Relaxed structures from a DFT study of a Si dangling bond (backed by two Si and one Ge, a centre of the Pb family) near the interface of SiO2 on Si0.75Ge0.25(001) strained to Si

They can include metastable forms and reference structures, such as a clean host or a free molecule. Learned potentials proposed many of the starting structures, and made any amorphous part.

A reaction's end (Ge20H6O69Si113), relaxed in r2SCAN:
208
Lattice="10.8886 0 0 0 10.8886 0 0.5327 0.1803 30.2467" pbc="T T T"
O 2.819 8.198 0.149
O 8.331 2.713 0.246
Si 4.404 4.123 0.633
Si 1.659 7.105 0.591
Si 3.94 9.321 0.627
Si 1.288 1.28 0.706
Si 9.147 9.11 0.746
Si 7.251 1.57 0.757
Si 9.446 3.784 0.83
Si 7.459 7.382 0.76
Si 2.816 5.421 1.846
Si 5.586 8.207 1.941
Si 2.832 0.041 1.969
Si 5.686 2.776 2.048
Si 8.328 5.527 1.967
Si 0.101 8.207 1.964
Si 8.293 10.855 2.092
Si 0.054 2.613 2.171
Si 4.222 1.406 3.322
Si 1.508 4.073 3.317
Si 4.21 6.779 3.259
Si 1.477 9.555 3.343
Si 7.006 4.152 3.396
Si 9.708 6.808 3.375
Si 6.858 9.554 3.407
Si 9.62 1.282 3.514
Si 2.885 2.761 4.709
Ge 5.541 5.449 4.743
Si 2.879 8.176 4.657
Si 8.305 8.189 4.709
Si 8.32 2.759 4.78
Ge 0.149 5.413 4.76
Ge 0.13 10.824 4.838
Ge 5.516 10.914 4.789
Ge 1.529 1.395 6.149
Ge 1.546 6.834 6.132
Ge 6.954 6.841 6.145
Si 4.165 9.504 6.144
Ge 6.941 1.41 6.177
Si 4.201 4.078 6.156
Si 9.673 4.061 6.182
Si 9.62 9.477 6.19
Si 2.881 5.446 7.543
Si 8.313 5.433 7.524
Si 5.556 8.195 7.531
Si 11.014 8.154 7.534
Si 2.852 10.874 7.536
Si 8.304 10.885 7.547
Si 0.143 2.728 7.559
Si 5.559 2.757 7.551
Si 4.192 1.384 8.874
Si 9.656 1.368 8.914
Si 1.53 4.069 8.902
Si 6.961 4.084 8.902
Si 4.217 6.829 8.912
Si 9.662 6.792 8.887
Si 1.491 9.508 8.895
Si 6.931 9.533 8.9
Si 8.312 8.164 10.234
Si 2.904 2.747 10.288
Si 8.318 2.744 10.287
Ge 5.588 5.443 10.296
Ge 11.016 5.403 10.276
Si 2.861 8.189 10.287
Ge 5.526 10.903 10.265
Ge 11.01 10.859 10.299
Ge 1.556 1.363 11.684
Ge 6.901 1.411 11.681
Si 4.241 4.084 11.717
Si 9.669 4.061 11.707
Ge 1.52 6.781 11.694
Ge 6.987 6.832 11.709
Si 9.616 9.477 11.659
Si 4.181 9.554 11.69
Si 11.045 2.698 13.045
Si 10.963 8.114 13.03
Si 5.566 8.227 13.02
Si 8.207 10.814 12.975
Si 2.933 5.443 13.11
Si 8.352 5.43 13.103
Si 2.872 10.887 13.141
Si 5.587 2.791 13.156
Si 9.59 1.277 14.225
Si 1.547 4.039 14.421
Si 4.26 6.926 14.432
Si 1.469 9.404 14.361
Si 6.89 9.524 14.446
Si 4.276 1.37 14.521
Si 7.019 4.133 14.532
Si 9.655 6.805 14.502
Si 10.866 10.723 15.536
Si 8.439 2.654 15.738
Si 3.11 2.932 15.844
Ge 11.144 5.466 15.815
Si 8.257 8.195 15.82
Si 2.911 8.281 15.836
Ge 5.77 5.737 15.852
Ge 5.581 10.872 15.958
O 0.957 0.968 16.221
Si 10.138 3.702 17.022
Si 4.208 4.577 17.081
Si 1.865 6.621 17.14
Si 9.422 9.739 17.085
Si 7.321 1.156 17.153
Si 3.761 9.954 17.276
Si 0.757 1.982 17.447
O 2.476 2.265 17.496
Ge 6.849 7.24 17.517
H 2.902 1.341 17.635
O 2.997 5.536 17.649
O 8.397 10.902 17.652
O 4.997 3.91 18.337
H 9.704 4.017 18.395
O 10.044 8.979 18.4
O 6.843 2.012 18.463
O 1.111 7.173 18.474
Si 5.227 8.701 18.565
O 11.163 1.171 18.75
Si 6.333 3.408 19.099
O 7.527 4.513 19.099
O 9.556 6.447 19.151
Si 10.633 7.672 19.165
Si 7.972 6.072 19.363
O 5.99 9.873 19.468
O 4.664 7.629 19.707
Si 10.913 1.235 20.353
O 5.871 3.139 20.609
O 9.331 1.206 20.737
O 11.016 8.133 20.668
O 0.703 2.61 20.831
Si 5.647 10.436 20.95
O 4.653 0.822 20.988
O 7.756 6.331 20.967
O 0.693 10.778 20.969
O 3.274 3.01 21.199
Si 4.529 7.716 21.322
Si 4.726 2.372 21.449
O 1.587 4.985 21.607
Si 10.917 9.441 21.613
O 7.028 10.938 21.607
O 3.014 7.303 21.716
Si 1.792 3.367 21.752
O 4.921 9.232 21.77
Si 8.589 0.276 21.857
O 9.338 9.729 21.859
O 5.496 6.691 22.11
Si 6.984 6.135 22.384
Si 2.32 6.095 22.535
O 6.958 4.579 22.858
O 5.195 2.547 22.99
O 0.769 9.17 23.015
O 1.523 2.824 23.247
O 8.758 0.979 23.294
O 3.467 5.271 23.329
O 1.32 6.692 23.649
O 7.637 6.99 23.599
Si 6.189 3.521 23.825
H 1.954 3.238 24.003
Si 0.632 8.055 24.174
O 9.979 7.737 24.437
Si 8.08 1.226 24.732
O 7.202 2.584 24.665
O 5.32 4.374 24.894
Si 3.902 5.136 24.871
Si 8.544 7.231 24.919
O 7.166 10.823 25.139
O 2.725 4.221 25.522
O 1.302 8.591 25.526
O 4.027 6.589 25.551
O 8.697 5.831 25.738
O 9.296 1.45 25.774
O 7.943 8.388 25.892
O 5.422 8.846 25.945
H 2.778 10.589 26.028
Si 6.867 9.576 26.142
O 0.742 2.707 26.383
Si 4.523 7.679 26.645
Si 2.107 9.439 26.644
Si 2.02 3.588 26.833
Si 10.141 2.257 26.881
O 9.344 3.636 27.217
Si 8.954 5.215 27.216
O 3.225 8.42 27.273
O 3.106 2.645 27.565
O 5.28 4.174 27.649
O 6.915 10.204 27.642
O 1.615 4.81 27.799
O 5.379 6.856 27.758
O 1.074 9.983 27.768
O 10.17 6.056 27.914
O 5.358 1.466 27.969
O 10.345 1.22 28.118
O 7.59 5.391 28.057
Si 4.557 2.842 28.246
Si 6.006 5.47 28.327
Si 6.147 0.253 28.715
Si 0.569 5.557 28.775
Si 11.015 10.789 28.8
O 9.908 9.767 29.413
O 1.374 6.755 29.503
O 5.102 10.211 29.534
H 7.71 7.33 29.571
O 7.218 0.956 29.694
O 4.411 3.138 29.834
O 10.908 4.478 29.838
O 5.754 5.386 29.934
H 2.345 2.406 29.966
O 0.964 0.347 30.105

A reaction's end (Ge20H6O69Si113), relaxed in r2SCAN:
208
Lattice="10.8886 0 0 0 10.8886 0 0.5327 0.1803 30.2467" pbc="T T T"
O 2.82 8.2 0.149
O 8.333 2.712 0.244
Si 4.409 4.118 0.632
Si 1.662 7.104 0.592
Si 3.941 9.322 0.625
Si 1.287 1.284 0.707
Si 9.148 9.107 0.742
Si 7.254 1.569 0.757
Si 9.448 3.782 0.831
Si 7.458 7.381 0.754
Si 2.818 5.418 1.841
Si 5.586 8.207 1.937
Si 2.832 0.043 1.966
Si 5.688 2.773 2.049
Si 8.327 5.528 1.962
Si 0.101 8.206 1.962
Si 8.295 10.853 2.09
Si 0.052 2.611 2.174
Si 4.22 1.407 3.32
Si 1.506 4.075 3.314
Si 4.209 6.779 3.254
Si 1.475 9.557 3.339
Si 7.005 4.154 3.393
Si 9.705 6.809 3.371
Si 6.856 9.554 3.403
Si 9.617 1.281 3.515
Si 2.875 8.175 4.649
Si 2.881 2.764 4.706
Ge 5.538 5.45 4.739
Si 8.302 8.191 4.705
Si 8.316 2.759 4.776
Ge 0.145 5.414 4.756
Ge 0.129 10.824 4.836
Ge 5.513 10.914 4.784
Ge 1.524 1.399 6.146
Ge 1.541 6.838 6.125
Ge 6.949 6.843 6.141
Si 4.159 9.504 6.136
Ge 6.935 1.413 6.172
Si 4.196 4.082 6.152
Si 9.667 4.062 6.175
Si 9.614 9.48 6.186
Si 5.552 2.76 7.546
Si 2.873 5.45 7.537
Si 8.307 5.433 7.517
Si 5.548 8.197 7.524
Si 11.008 8.156 7.527
Si 2.848 10.876 7.527
Si 8.297 10.889 7.542
Si 11.02 2.728 7.554
Si 4.189 1.384 8.868
Si 9.642 1.373 8.913
Si 1.517 4.073 8.89
Si 6.953 4.087 8.897
Si 4.208 6.834 8.906
Si 9.655 6.794 8.878
Si 1.481 9.518 8.884
Si 6.92 9.538 8.891
Si 8.298 8.165 10.217
Si 2.885 2.742 10.268
Si 8.303 2.749 10.29
Ge 5.576 5.441 10.289
Ge 11.006 5.406 10.269
Si 2.853 8.203 10.272
Ge 5.527 10.913 10.267
Ge 10.998 10.862 10.293
Si 9.598 9.476 11.644
Ge 1.536 1.375 11.678
Ge 6.893 1.419 11.701
Si 4.221 4.071 11.692
Si 9.658 4.066 11.703
Ge 1.515 6.795 11.672
Ge 6.979 6.835 11.695
Si 4.167 9.57 11.681
Si 11.041 2.721 13.048
Si 10.938 8.106 13.007
Si 5.558 8.239 12.997
Si 8.225 10.826 12.985
Si 2.913 5.435 13.067
Si 8.337 5.434 13.096
Si 2.86 10.908 13.134
Si 5.538 2.785 13.161
Si 9.607 1.291 14.25
Si 1.42 9.434 14.314
Si 1.556 4.06 14.409
Si 4.269 6.889 14.372
Si 6.881 9.531 14.429
Si 6.978 4.138 14.503
Si 9.648 6.803 14.499
Si 4.185 1.423 14.561
Si 10.897 10.754 15.586
Si 8.375 2.654 15.701
Si 2.806 8.162 15.7
Ge 11.091 5.415 15.818
Ge 5.77 5.743 15.844
Si 8.272 8.222 15.805
Si 3.026 2.976 15.947
Ge 5.58 10.921 15.906
O 1.072 0.894 16.296
Si 10.076 3.621 16.983
Si 4.208 4.606 17.084
Si 1.815 6.579 17.123
Si 3.956 9.617 17.095
Si 9.419 9.76 17.097
Si 7.299 1.166 17.153
Si 0.809 2.009 17.444
O 2.317 2.627 17.448
Ge 6.938 7.185 17.502
O 3.028 5.61 17.651
O 8.37 10.909 17.653
H 3.026 10.543 17.799
H 9.645 3.989 18.343
O 5.017 3.984 18.354
O 1.107 7.223 18.44
O 9.995 8.974 18.42
O 6.804 2.017 18.456
Si 5.339 8.572 18.613
O 11.2 1.209 18.762
Si 6.32 3.415 19.113
O 7.548 4.484 19.153
O 9.593 6.425 19.191
Si 10.634 7.681 19.172
Si 8.011 6.037 19.382
O 5.936 9.864 19.458
O 4.755 7.541 19.761
Si 10.92 1.247 20.35
O 5.846 3.124 20.614
O 9.33 1.19 20.716
O 11.043 8.147 20.665
O 0.669 2.62 20.882
O 4.647 0.804 21.016
O 7.748 6.343 20.97
Si 5.639 10.422 20.956
O 0.702 10.79 20.974
O 3.256 2.987 21.236
Si 4.562 7.681 21.369
Si 4.713 2.359 21.468
O 1.587 4.984 21.622
Si 10.935 9.451 21.616
O 7.037 10.907 21.577
O 3.036 7.283 21.723
Si 8.594 0.267 21.841
Si 1.777 3.364 21.783
O 4.932 9.21 21.779
O 9.354 9.726 21.867
O 5.518 6.68 22.194
Si 7.016 6.122 22.406
Si 2.326 6.086 22.548
O 6.994 4.562 22.863
O 5.205 2.544 23.002
O 0.788 9.176 23.015
O 8.741 0.984 23.274
O 1.509 2.84 23.285
O 3.469 5.258 23.341
O 7.699 6.979 23.601
O 1.334 6.7 23.659
Si 6.207 3.516 23.831
H 1.968 3.241 24.03
Si 0.661 8.07 24.184
O 10.013 7.759 24.481
Si 8.091 1.22 24.727
O 7.206 2.575 24.681
O 5.345 4.387 24.892
Si 3.919 5.133 24.878
Si 8.579 7.23 24.935
O 7.188 10.81 25.139
O 2.753 4.212 25.539
O 1.356 8.615 25.519
O 4.034 6.59 25.556
O 8.724 5.824 25.744
O 9.319 1.445 25.753
O 7.954 8.376 25.905
O 5.435 8.842 25.942
Si 6.881 9.568 26.145
H 2.816 10.609 26.07
O 0.756 2.703 26.383
Si 4.538 7.677 26.648
Si 2.139 9.449 26.66
Si 2.032 3.581 26.841
Si 10.155 2.249 26.871
O 9.355 3.623 27.216
Si 8.967 5.202 27.22
O 3.248 8.421 27.288
O 3.11 2.632 27.577
O 5.281 4.169 27.649
O 6.924 10.199 27.644
O 1.625 4.804 27.805
O 5.398 6.85 27.756
O 1.089 9.975 27.776
O 10.177 6.046 27.923
O 5.369 1.462 27.965
O 10.35 1.208 28.106
O 7.598 5.374 28.055
Si 4.564 2.835 28.248
Si 6.016 5.461 28.326
Si 6.154 0.249 28.714
Si 0.578 5.55 28.781
Si 11.022 10.784 28.799
O 9.914 9.763 29.41
O 1.38 6.753 29.504
O 5.104 10.211 29.532
H 7.708 7.33 29.566
O 7.222 0.952 29.694
O 4.421 3.128 29.837
O 10.92 4.471 29.845
O 5.761 5.38 29.932
H 2.345 2.415 29.971
O 0.964 0.353 30.104

A reaction's end (Ge20H6O69Si113), relaxed in r2SCAN:
208
Lattice="10.8886 0 0 0 10.8886 0 0.5327 0.1803 30.2467" pbc="T T T"
O 2.819 8.201 0.148
O 8.329 2.713 0.244
Si 4.406 4.12 0.629
Si 1.661 7.106 0.596
Si 3.941 9.322 0.629
Si 1.289 1.282 0.708
Si 9.147 9.109 0.747
Si 7.252 1.569 0.761
Si 9.443 3.785 0.833
Si 7.457 7.383 0.761
Si 2.817 5.419 1.844
Si 5.584 8.207 1.943
Si 2.831 0.042 1.971
Si 5.682 2.772 2.049
Si 8.324 5.527 1.968
Si 0.099 8.206 1.967
Si 8.292 10.854 2.094
Si 0.05 2.611 2.172
Si 4.217 1.407 3.326
Si 1.504 4.073 3.316
Si 4.206 6.779 3.26
Si 1.472 9.557 3.345
Si 6.999 4.153 3.396
Si 9.703 6.809 3.377
Si 6.854 9.554 3.41
Si 9.615 1.283 3.517
Si 2.876 2.763 4.711
Ge 5.534 5.448 4.745
Si 2.872 8.174 4.657
Si 8.298 8.189 4.712
Si 8.311 2.758 4.781
Ge 0.142 5.412 4.761
Ge 0.123 10.824 4.842
Ge 5.509 10.913 4.792
Ge 1.537 6.835 6.133
Ge 6.945 6.841 6.147
Si 4.155 9.502 6.146
Ge 1.519 1.398 6.152
Ge 6.931 1.411 6.179
Si 4.191 4.08 6.159
Si 9.663 4.061 6.182
Si 9.609 9.479 6.194
Si 2.869 5.447 7.546
Si 8.303 5.431 7.525
Si 5.545 8.193 7.533
Si 11.003 8.154 7.535
Si 2.842 10.875 7.536
Si 11.015 2.727 7.562
Si 5.546 2.757 7.553
Si 8.289 10.885 7.552
Si 4.181 1.382 8.877
Si 9.636 1.369 8.92
Si 1.513 4.07 8.902
Si 6.947 4.084 8.904
Si 4.204 6.83 8.917
Si 9.651 6.792 8.887
Si 1.475 9.515 8.894
Si 6.913 9.533 8.906
Si 8.298 8.161 10.233
Si 2.881 2.74 10.282
Si 8.296 2.743 10.295
Ge 5.57 5.435 10.3
Ge 11.002 5.405 10.279
Si 2.849 8.201 10.282
Ge 5.51 10.903 10.278
Ge 10.99 10.859 10.303
Ge 1.531 1.367 11.689
Ge 6.882 1.41 11.702
Si 4.215 4.069 11.712
Si 9.653 4.059 11.707
Ge 1.513 6.794 11.682
Ge 6.972 6.83 11.707
Si 9.597 9.472 11.663
Si 4.151 9.566 11.705
Si 10.951 8.111 13.027
Si 5.552 8.233 13.01
Si 8.203 10.816 12.993
Si 11.037 2.717 13.054
Si 2.912 5.444 13.085
Si 8.331 5.423 13.101
Si 5.526 2.759 13.171
Si 2.831 10.897 13.164
Si 9.595 1.279 14.242
Si 1.554 4.058 14.414
Si 4.248 6.917 14.4
Si 1.424 9.408 14.383
Si 6.976 4.109 14.5
Si 9.655 6.793 14.492
Si 6.853 9.538 14.451
Si 4.178 1.396 14.583
Si 10.863 10.757 15.607
Si 8.391 2.643 15.71
Ge 11.108 5.431 15.821
Ge 5.761 5.717 15.814
Si 8.274 8.216 15.783
Si 2.894 8.251 15.805
Si 3.019 2.965 15.951
Ge 5.489 10.848 15.97
O 1.035 0.924 16.275
Si 10.084 3.64 16.989
Si 7.238 1.161 17.107
Si 4.195 4.607 17.076
Si 1.838 6.62 17.113
Si 9.37 9.756 17.121
Si 3.699 9.864 17.332
Si 0.802 2.02 17.441
O 2.312 2.626 17.456
Ge 6.941 7.151 17.46
O 3.027 5.618 17.657
O 8.21 10.819 17.732
O 6.777 2.001 18.447
O 5.008 3.992 18.353
H 9.648 3.998 18.35
O 1.096 7.237 18.433
Si 5.211 8.498 18.386
O 9.947 8.981 18.454
O 11.174 1.202 18.746
H 6.915 10.202 18.971
Si 6.319 3.42 19.086
O 7.554 4.477 19.122
O 9.592 6.423 19.185
Si 10.628 7.683 19.169
Si 8.011 6.032 19.36
O 6.118 9.825 19.418
O 4.774 7.566 19.68
Si 10.941 1.244 20.335
O 5.871 3.151 20.604
O 9.353 1.2 20.728
O 11.041 8.142 20.669
O 4.7 0.823 20.939
O 0.698 2.616 20.859
O 7.759 6.321 20.957
Si 5.68 10.451 20.953
O 0.718 10.789 20.967
O 3.276 2.979 21.228
Si 4.566 7.675 21.279
Si 4.74 2.377 21.441
O 7.082 10.906 21.547
O 1.611 4.983 21.597
Si 10.957 9.45 21.612
O 3.048 7.283 21.662
O 4.938 9.221 21.66
Si 1.794 3.365 21.766
Si 8.639 0.281 21.861
O 9.378 9.736 21.886
O 5.527 6.709 22.133
Si 7.012 6.126 22.386
Si 2.346 6.095 22.513
O 6.963 4.573 22.864
O 5.232 2.512 22.979
O 0.811 9.183 23.014
O 8.739 0.998 23.289
O 1.522 2.845 23.268
O 3.493 5.279 23.317
O 1.358 6.71 23.625
O 7.681 6.984 23.589
Si 6.198 3.51 23.828
H 1.948 3.268 24.022
Si 0.666 8.063 24.169
O 10.014 7.737 24.435
Si 8.087 1.23 24.744
O 7.207 2.587 24.685
O 5.312 4.353 24.887
Si 3.908 5.139 24.865
Si 8.578 7.231 24.916
O 7.179 10.82 25.138
O 2.717 4.243 25.516
O 4.048 6.592 25.543
O 1.337 8.591 25.522
O 8.72 5.831 25.735
O 9.315 1.447 25.767
O 7.969 8.391 25.881
O 5.444 8.839 25.939
H 2.796 10.593 26.043
Si 6.886 9.571 26.145
O 0.754 2.709 26.381
Si 4.542 7.676 26.644
Si 2.127 9.438 26.652
Si 2.031 3.592 26.831
Si 10.157 2.255 26.881
O 9.354 3.631 27.211
Si 8.971 5.212 27.214
O 3.247 8.419 27.274
O 3.128 2.647 27.54
O 5.304 4.169 27.642
O 6.928 10.199 27.642
O 1.632 4.802 27.813
O 5.397 6.849 27.753
O 1.082 9.973 27.767
O 10.19 6.053 27.905
O 5.369 1.46 27.963
O 10.358 1.214 28.112
O 7.607 5.392 28.053
Si 4.573 2.84 28.237
Si 6.024 5.465 28.327
Si 6.154 0.248 28.717
Si 0.579 5.554 28.781
Si 11.024 10.783 28.801
O 9.913 9.765 29.412
O 1.38 6.756 29.504
O 5.106 10.207 29.531
H 7.706 7.334 29.571
O 7.224 0.953 29.693
O 4.414 3.139 29.822
O 10.904 4.479 29.838
O 5.765 5.38 29.931
H 2.345 2.41 29.967
O 0.975 0.345 30.1

A reaction's end (Ge20H6O69Si113), relaxed in HSE06:
208
Lattice="10.8886 0 0 0 10.8886 0 0.5327 0.1803 30.2467" pbc="T T T"
O 2.827 8.192 0.177
O 8.329 2.713 0.274
Si 4.416 4.125 0.642
Si 1.67 7.096 0.612
Si 3.945 9.315 0.648
Si 1.291 1.273 0.719
Si 7.254 1.566 0.775
Si 7.468 7.38 0.784
Si 9.159 9.109 0.762
Si 9.446 3.779 0.856
Si 2.83 5.42 1.86
Si 2.826 0.03 1.984
Si 8.329 5.524 1.987
Si 0.105 8.199 1.977
Si 5.592 8.203 1.956
Si 5.684 2.769 2.059
Si 8.297 10.851 2.104
Si 0.057 2.603 2.183
Si 4.216 1.403 3.328
Si 1.513 4.069 3.32
Si 4.213 6.778 3.27
Si 7.003 4.148 3.404
Si 9.708 6.807 3.385
Si 1.476 9.547 3.354
Si 6.861 9.551 3.414
Si 9.619 1.279 3.525
Si 2.883 2.76 4.713
Ge 5.539 5.446 4.75
Si 2.878 8.171 4.66
Si 8.304 8.188 4.712
Si 8.317 2.757 4.781
Ge 0.15 5.408 4.761
Ge 0.128 10.819 4.845
Ge 5.512 10.912 4.789
Ge 1.543 6.832 6.132
Ge 6.951 6.841 6.147
Si 4.159 9.501 6.141
Ge 1.524 1.396 6.151
Ge 6.935 1.411 6.176
Si 4.194 4.077 6.159
Si 9.668 4.059 6.178
Si 9.613 9.476 6.194
Si 5.552 2.758 7.548
Si 2.874 5.445 7.541
Si 8.31 5.428 7.518
Si 5.547 8.196 7.526
Si 11.007 8.152 7.528
Si 2.849 10.872 7.53
Si 8.296 10.886 7.544
Si 11.018 2.726 7.555
Si 4.188 1.382 8.865
Si 9.639 1.371 8.911
Si 1.517 4.069 8.889
Si 6.954 4.083 8.893
Si 4.207 6.833 8.905
Si 9.654 6.791 8.875
Si 1.481 9.513 8.881
Si 6.919 9.535 8.89
Si 8.298 8.162 10.21
Si 2.885 2.739 10.261
Si 8.301 2.746 10.285
Ge 5.576 5.439 10.281
Ge 11.006 5.405 10.265
Si 2.851 8.201 10.268
Ge 5.527 10.911 10.263
Ge 10.996 10.859 10.286
Si 9.596 9.472 11.634
Ge 1.535 1.371 11.669
Ge 6.891 1.417 11.699
Si 4.219 4.068 11.682
Si 9.655 4.065 11.694
Ge 1.514 6.794 11.669
Ge 6.977 6.834 11.687
Si 4.162 9.569 11.673
Si 11.037 2.719 13.031
Si 10.934 8.11 12.999
Si 5.551 8.237 12.983
Si 8.225 10.819 12.975
Si 2.914 5.431 13.056
Si 8.333 5.431 13.083
Si 2.858 10.904 13.125
Si 5.531 2.784 13.152
Si 9.61 1.288 14.232
Si 1.419 9.436 14.308
Si 1.552 4.055 14.387
Si 4.266 6.888 14.358
Si 6.874 9.526 14.412
Si 4.178 1.421 14.549
Si 6.972 4.137 14.486
Si 9.639 6.804 14.481
Si 10.891 10.755 15.574
Si 8.371 2.65 15.67
Si 2.805 8.159 15.686
Ge 11.089 5.414 15.786
Ge 5.768 5.745 15.828
Si 8.256 8.214 15.787
Si 3.012 2.973 15.929
Ge 5.575 10.916 15.888
O 1.054 0.88 16.313
Si 10.067 3.625 16.946
Si 7.297 1.167 17.126
Si 4.2 4.602 17.061
Si 1.809 6.573 17.1
Si 3.958 9.61 17.082
Si 9.404 9.754 17.067
Si 0.795 2.018 17.435
O 2.302 2.631 17.424
Ge 6.931 7.181 17.496
O 3.021 5.606 17.625
O 8.364 10.908 17.619
H 3.025 10.536 17.779
O 5.018 3.984 18.323
H 9.617 4.011 18.294
O 6.805 2.027 18.42
O 1.091 7.214 18.41
O 9.985 8.961 18.378
Si 5.334 8.572 18.611
O 11.185 1.259 18.771
Si 6.315 3.415 19.088
O 7.541 4.483 19.143
Si 10.626 7.682 19.144
O 9.585 6.429 19.187
Si 8.008 6.031 19.379
O 5.923 9.867 19.45
O 4.759 7.548 19.765
Si 10.912 1.272 20.358
O 5.83 3.118 20.584
O 11.044 8.17 20.626
O 9.327 1.214 20.734
O 0.664 2.635 20.906
Si 5.634 10.427 20.946
O 4.64 0.804 21.007
O 7.751 6.326 20.968
O 0.693 10.807 20.957
O 3.251 2.987 21.24
Si 4.573 7.689 21.372
Si 4.708 2.359 21.452
O 1.594 4.988 21.647
Si 10.926 9.463 21.585
O 7.035 10.914 21.556
O 3.053 7.28 21.727
Si 8.588 0.27 21.835
Si 1.78 3.37 21.8
O 4.933 9.22 21.776
O 9.346 9.731 21.83
O 5.542 6.707 22.201
Si 7.03 6.127 22.409
Si 2.334 6.098 22.56
O 6.98 4.571 22.872
O 5.212 2.543 22.979
O 0.769 9.184 22.987
O 8.73 0.951 23.283
O 1.523 2.84 23.299
O 3.47 5.274 23.361
O 7.738 6.969 23.597
O 1.34 6.729 23.656
Si 6.199 3.51 23.824
H 1.965 3.252 24.045
Si 0.667 8.099 24.173
O 10.03 7.781 24.509
Si 8.086 1.216 24.73
O 7.203 2.568 24.662
O 5.327 4.354 24.894
Si 3.918 5.127 24.893
Si 8.595 7.24 24.942
O 7.181 10.819 25.167
O 1.382 8.673 25.482
O 2.739 4.224 25.552
O 4.059 6.576 25.573
O 9.317 1.462 25.745
O 8.745 5.842 25.76
O 7.948 8.384 25.898
O 5.436 8.838 25.969
H 2.846 10.631 26.122
Si 6.878 9.571 26.162
O 0.759 2.699 26.4
Si 4.54 7.67 26.665
Si 2.147 9.461 26.664
Si 10.153 2.249 26.872
Si 2.032 3.581 26.854
O 9.361 3.627 27.216
Si 8.977 5.206 27.23
O 3.238 8.408 27.282
O 3.122 2.642 27.581
O 5.303 4.163 27.664
O 6.916 10.198 27.662
O 1.619 4.789 27.829
O 5.391 6.844 27.778
O 1.079 9.964 27.772
O 10.184 6.039 27.946
O 5.363 1.46 27.999
O 10.34 1.193 28.093
O 7.605 5.384 28.056
Si 4.57 2.84 28.263
Si 6.025 5.46 28.339
Si 6.153 0.247 28.738
Si 0.58 5.54 28.805
Si 11.021 10.78 28.797
O 9.925 9.762 29.431
O 1.391 6.734 29.53
H 7.723 7.32 29.598
O 5.113 10.209 29.563
O 7.223 0.95 29.714
O 4.411 3.15 29.844
O 10.914 4.474 29.872
O 5.778 5.375 29.944
H 2.381 2.405 30.005
O 0.972 0.366 30.087
